Relaxed crystal structures

BaCaP6 (P1), relaxed in r2SCAN:
{"group": "P1", "cell": {"a": 5.747, "b": 5.996, "c": 6.015, "alpha": 67.49, "beta": 75.39, "gamma": 78.02}, "sites": [["Ca", "1a", 0.33, 0.35, 0.335], ["Ba", "1a", 0.6842, 0.6473, 0.628], ["P", "1a", -0.0008, 0.041, 0.1744], ["P", "1a", 0.9654, 1.024, 0.8144], ["P", "1a", 0.8753, 0.4147, 0.164], ["P", "1a", 0.1195, 0.6459, 0.8495], ["P", "1a", 0.3786, 0.9137, 0.1897], ["P", "1a", 0.5753, 0.1024, 0.8112]]}

Ca3In2Te4 (R-3m), relaxed in r2SCAN:
{"group": "R-3m", "cell": {"a": 4.483, "c": 52.195}, "sites": [["Ca", "3a", 0, 0, 0], ["Te", "6c", 0, 0, 0.2979], ["Ca", "6c", 0, 0, 0.4042], ["Te", "6c", 0, 0, 0.1068], ["In", "6c", 0, 0, 0.1912]]}

Ca4In2Te5 (R-3m), relaxed in r2SCAN:
{"group": "R-3m", "cell": {"a": 4.516, "c": 60.855}, "sites": [["Te", "3a", 0, 0, 0], ["Ca", "6c", 0, 0, 0.3636], ["Te", "6c", 0, 0, 0.2728], ["Ca", "6c", 0, 0, 0.0906], ["Te", "6c", 0, 0, 0.4551], ["In", "6c", 0, 0, 0.1515]]}

Ca4In2Te5 (P-3m1), relaxed in r2SCAN:
{"group": "P-3m1", "cell": {"a": 4.505, "c": 20.455}, "sites": [["Te", "1a", 0, 0, 0], ["Ca", "2d", "1/3", "2/3", 0.0898], ["Te", "2d", "2/3", "1/3", 0.1829], ["Ca", "2d", "1/3", "2/3", 0.2758], ["Te", "2c", 0, 0, 0.3665], ["In", "2d", "2/3", "1/3", 0.4531]]}
